Relaxed surfaces of CsGeAsRh4Si (Pmmm)

Miller indices refer to the conventional cell with roughly a = 5.6 Å, b = 5.6 Å, c = 30.4 Å. A slab's termination, or an adsorbate's site, needn't be the most stable one. Unless it was free, the lattice is the bulk crystal's, which may come from another functional.

A (001) slab with Cs2 beyond the crystal's formula (As6Cs8Ge6Rh24Si6), relaxed in PBEsol:
50
Lattice="5.6299 0 0 0 5.6338 0 0 0 46.6818" pbc="T T F"
Cs 2.815 0 8.499
Cs 0 2.817 8.469
Ge 0 0 10.486
As 2.815 2.817 10.546
Rh 1.406 1.409 11.879
Rh 4.224 1.409 11.879
Rh 1.406 4.225 11.879
Rh 4.224 4.225 11.879
As 2.815 0 13.205
Ge 0 2.817 13.264
Cs 0 0 15.558
Cs 2.815 2.817 15.558
Ge 2.815 0 17.887
As 0 2.817 17.911
Rh 1.406 1.41 19.218
Rh 4.224 1.41 19.218
Rh 1.406 4.224 19.218
Rh 4.224 4.224 19.218
Si 0 0 20.602
Si 2.815 2.817 20.602
Rh 1.407 1.409 21.975
Rh 4.223 1.409 21.975
Rh 1.407 4.225 21.975
Rh 4.223 4.225 21.975
Si 2.815 0 23.341
Si 0 2.817 23.341
Rh 1.407 1.409 24.707
Rh 4.223 1.409 24.707
Rh 1.407 4.225 24.707
Rh 4.223 4.225 24.707
Si 0 0 26.08
Si 2.815 2.817 26.08
Rh 1.406 1.41 27.464
Rh 4.224 1.41 27.464
Rh 1.406 4.224 27.464
Rh 4.224 4.224 27.464
Ge 2.815 0 28.795
As 0 2.817 28.77
Cs 0 0 31.123
Cs 2.815 2.817 31.123
Ge 0 2.817 33.417
As 2.815 0 33.477
Rh 1.406 1.409 34.803
Rh 4.224 1.409 34.803
Rh 1.406 4.225 34.803
Rh 4.224 4.225 34.803
As 2.815 2.817 36.136
Ge 0 0 36.196
Cs 2.815 0 38.183
Cs 0 2.817 38.212

A (001) slab with As4Cs6Ge4Rh8 beyond the crystal's formula (As10Cs12Ge10Rh32Si6), relaxed in PBEsol:
70
Lattice="5.6299 0 0 0 5.6338 0 0 0 61.403" pbc="T T F"
Cs 0 0 8.458
Cs 2.815 2.817 8.495
As 2.815 0 10.529
Ge 0 2.817 10.469
Rh 1.405 1.407 11.864
Rh 4.225 1.407 11.864
Rh 1.405 4.227 11.864
Rh 4.225 4.227 11.864
Ge 0 0 13.25
As 2.815 2.817 13.187
Cs 2.815 0 15.569
Cs 0 2.817 15.565
Ge 0 0 17.853
As 2.815 2.817 17.914
Rh 1.409 1.408 19.242
Rh 4.221 1.408 19.242
Rh 1.409 4.226 19.242
Rh 4.221 4.226 19.242
As 2.815 0 20.574
Ge 0 2.817 20.63
Cs 0 0 22.91
Cs 2.815 2.817 22.902
Ge 2.815 0 25.252
As 0 2.817 25.276
Rh 1.406 1.41 26.58
Rh 4.224 1.41 26.58
Rh 1.406 4.224 26.58
Rh 4.224 4.224 26.58
Si 0 0 27.964
Si 2.815 2.817 27.964
Rh 1.407 1.409 29.336
Rh 4.223 1.409 29.336
Rh 1.407 4.225 29.336
Rh 4.223 4.225 29.336
Si 2.815 0 30.701
Si 0 2.817 30.701
Rh 1.407 1.409 32.067
Rh 4.223 1.409 32.067
Rh 1.407 4.225 32.067
Rh 4.223 4.225 32.067
Si 0 0 33.439
Si 2.815 2.817 33.439
Rh 1.406 1.41 34.823
Rh 4.224 1.41 34.823
Rh 1.406 4.224 34.823
Rh 4.224 4.224 34.823
As 0 2.817 36.127
Ge 2.815 0 36.151
Cs 0 0 38.493
Cs 2.815 2.817 38.501
As 2.815 0 40.829
Ge 0 2.817 40.773
Rh 1.409 1.408 42.161
Rh 4.221 1.408 42.161
Rh 1.409 4.226 42.161
Rh 4.221 4.226 42.161
Ge 0 0 43.55
As 2.815 2.817 43.489
Cs 2.815 0 45.834
Cs 0 2.817 45.838
Ge 0 0 48.153
As 2.815 2.817 48.216
Rh 1.405 1.407 49.539
Rh 4.225 1.407 49.539
Rh 1.405 4.227 49.539
Rh 4.225 4.227 49.539
As 2.815 0 50.874
Ge 0 2.817 50.934
Cs 0 0 52.945
Cs 2.815 2.817 52.908

A (001) slab with Cs2 beyond the crystal's formula (As12Cs14Ge12Rh48Si12), relaxed in PBEsol:
98
Lattice="5.6338 0 0 0 11.2598 0 0 0 46.6818" pbc="T T F"
Cs 2.817 0 8.454
Cs 0 3.024 8.469
Cs 0 8.236 8.469
Ge 0 0 10.454
As 2.817 2.846 10.545
Ge 0 5.63 10.531
As 2.817 8.414 10.545
Rh 1.41 1.406 11.852
Rh 4.224 1.406 11.852
Rh 1.411 4.222 11.912
Rh 4.223 4.222 11.912
Rh 1.411 7.038 11.912
Rh 4.223 7.038 11.912
Rh 1.41 9.854 11.852
Rh 4.224 9.854 11.852
Ge 2.817 0 13.242
As 0 2.79 13.205
As 0 8.47 13.205
Ge 2.817 5.63 13.294
Cs 0 0 15.555
Cs 2.817 2.807 15.553
Cs 0 5.63 15.56
Cs 2.817 8.453 15.553
As 2.817 0 17.913
Ge 0 2.815 17.888
As 2.817 5.63 17.913
Ge 0 8.445 17.888
Rh 1.41 1.406 19.219
Rh 4.224 1.406 19.219
Rh 1.41 4.224 19.218
Rh 4.224 4.224 19.218
Rh 1.41 7.036 19.218
Rh 4.224 7.036 19.218
Rh 1.41 9.854 19.219
Rh 4.224 9.854 19.219
Si 0 0 20.602
Si 2.817 2.815 20.602
Si 0 5.63 20.602
Si 2.817 8.445 20.602
Rh 1.409 1.407 21.976
Rh 4.225 1.407 21.976
Rh 1.409 4.223 21.975
Rh 4.225 4.223 21.975
Rh 1.409 7.037 21.975
Rh 4.225 7.037 21.975
Rh 1.409 9.853 21.976
Rh 4.225 9.853 21.976
Si 2.817 0 23.341
Si 0 2.815 23.341
Si 2.817 5.63 23.341
Si 0 8.445 23.341
Rh 1.409 1.407 24.707
Rh 4.225 1.407 24.707
Rh 1.409 4.223 24.706
Rh 4.225 4.223 24.706
Rh 1.409 7.037 24.706
Rh 4.225 7.037 24.706
Rh 1.409 9.853 24.707
Rh 4.225 9.853 24.707
Si 0 0 26.08
Si 2.817 2.815 26.08
Si 0 5.63 26.08
Si 2.817 8.445 26.08
Rh 1.41 1.406 27.464
Rh 4.224 1.406 27.464
Rh 1.41 4.224 27.463
Rh 4.224 4.224 27.463
Rh 1.41 7.036 27.463
Rh 4.224 7.036 27.463
Rh 1.41 9.854 27.464
Rh 4.224 9.854 27.464
As 2.817 0 28.768
Ge 0 2.815 28.793
As 2.817 5.63 28.769
Ge 0 8.445 28.793
Cs 0 0 31.122
Cs 2.817 2.823 31.128
Cs 0 5.63 31.127
Cs 2.817 8.437 31.128
Ge 2.817 0 33.388
Ge 2.817 5.63 33.44
As 0 2.84 33.476
As 0 8.42 33.476
Rh 1.411 1.408 34.77
Rh 4.223 1.408 34.77
Rh 1.41 4.224 34.83
Rh 4.224 4.224 34.83
Rh 1.41 7.036 34.83
Rh 4.224 7.036 34.83
Rh 1.411 9.851 34.77
Rh 4.223 9.851 34.77
As 2.817 2.784 36.136
As 2.817 8.476 36.136
Ge 0 0 36.151
Ge 0 5.63 36.228
Cs 0 2.606 38.213
Cs 2.817 5.63 38.227
Cs 0 8.654 38.213

A (001) slab with As8Cs10Ge8Rh16 beyond the crystal's formula (As20Cs22Ge20Rh64Si12), relaxed in PBEsol:
138
Lattice="5.6338 0 0 0 11.2598 0 0 0 61.403" pbc="T T F"
Cs 0 0.265 8.404
Cs 0 5.365 8.404
Cs 2.817 8.445 8.472
Ge 2.817 0.062 10.449
Ge 2.817 5.568 10.449
As 0 8.445 10.466
As 0 2.815 10.589
Rh 1.41 7.034 11.802
Rh 4.224 7.034 11.802
Rh 1.41 9.856 11.802
Rh 4.224 9.856 11.802
Rh 1.411 1.406 11.903
Rh 4.223 1.406 11.903
Rh 1.411 4.224 11.903
Rh 4.223 4.224 11.903
As 2.817 8.445 13.126
As 2.817 2.815 13.227
Ge 0 5.674 13.236
Ge 0 11.216 13.236
Cs 0 2.815 15.559
Cs 2.817 5.644 15.552
Cs 0 8.445 15.557
Cs 2.817 11.246 15.552
Ge 0 0 17.851
As 2.817 2.815 17.913
Ge 0 5.63 17.851
As 2.817 8.445 17.913
Rh 1.408 1.409 19.24
Rh 4.226 1.409 19.24
Rh 1.408 4.221 19.24
Rh 4.226 4.221 19.24
Rh 1.408 7.038 19.24
Rh 4.226 7.038 19.24
Rh 1.408 9.851 19.24
Rh 4.226 9.851 19.24
Ge 2.817 0 20.629
As 0 2.815 20.572
Ge 2.817 5.63 20.629
As 0 8.445 20.572
Cs 0 0 22.909
Cs 2.817 2.815 22.901
Cs 0 5.63 22.909
Cs 2.817 8.445 22.901
As 2.817 0 25.276
Ge 0 2.815 25.252
As 2.817 5.63 25.276
Ge 0 8.445 25.252
Rh 1.41 1.406 26.58
Rh 4.224 1.406 26.58
Rh 1.41 4.224 26.58
Rh 4.224 4.224 26.58
Rh 1.41 7.036 26.58
Rh 4.224 7.036 26.58
Rh 1.41 9.854 26.58
Rh 4.224 9.854 26.58
Si 0 0 27.963
Si 2.817 2.815 27.963
Si 0 5.63 27.963
Si 2.817 8.445 27.963
Rh 1.409 1.407 29.336
Rh 4.225 1.407 29.336
Rh 1.409 4.223 29.336
Rh 4.225 4.223 29.336
Rh 1.409 7.037 29.336
Rh 4.225 7.037 29.336
Rh 1.409 9.853 29.336
Rh 4.225 9.853 29.336
Si 2.817 0 30.701
Si 0 2.815 30.701
Si 2.817 5.63 30.701
Si 0 8.445 30.701
Rh 1.409 1.407 32.067
Rh 4.225 1.407 32.067
Rh 1.409 4.223 32.067
Rh 4.225 4.223 32.067
Rh 1.409 7.037 32.067
Rh 4.225 7.037 32.067
Rh 1.409 9.853 32.067
Rh 4.225 9.853 32.067
Si 0 0 33.44
Si 2.817 2.815 33.44
Si 0 5.63 33.44
Si 2.817 8.445 33.44
Rh 1.41 1.406 34.823
Rh 4.224 1.406 34.823
Rh 1.41 4.224 34.823
Rh 4.224 4.224 34.823
Rh 1.41 7.036 34.823
Rh 4.224 7.036 34.823
Rh 1.41 9.854 34.823
Rh 4.224 9.854 34.823
As 2.817 0 36.127
As 2.817 5.63 36.127
Ge 0 2.815 36.151
Ge 0 8.445 36.151
Cs 0 0 38.494
Cs 2.817 2.815 38.502
Cs 0 5.63 38.494
Cs 2.817 8.445 38.502
Ge 2.817 0 40.774
As 0 2.815 40.831
Ge 2.817 5.63 40.774
As 0 8.445 40.831
Rh 1.408 1.408 42.163
Rh 4.226 1.408 42.163
Rh 1.408 4.222 42.163
Rh 4.226 4.222 42.163
Rh 1.408 7.038 42.163
Rh 4.226 7.038 42.163
Rh 1.408 9.851 42.163
Rh 4.226 9.851 42.163
As 2.817 2.815 43.49
As 2.817 8.445 43.49
Ge 0 0 43.552
Ge 0 5.63 43.552
Cs 0 2.815 45.846
Cs 0 8.445 45.844
Cs 2.817 0.014 45.851
Cs 2.817 5.616 45.851
Ge 0 0.044 48.167
Ge 0 5.586 48.167
As 2.817 8.445 48.176
As 2.817 2.815 48.277
Rh 1.411 7.036 49.5
Rh 4.223 7.036 49.5
Rh 1.411 9.854 49.5
Rh 4.223 9.854 49.5
Rh 1.41 1.404 49.601
Rh 4.224 1.404 49.601
Rh 1.41 4.226 49.601
Rh 4.224 4.226 49.601
As 0 8.445 50.813
As 0 2.815 50.937
Ge 2.817 5.692 50.954
Ge 2.817 11.198 50.954
Cs 2.817 2.815 52.931
Cs 0 5.895 52.999
Cs 0 10.994 52.999
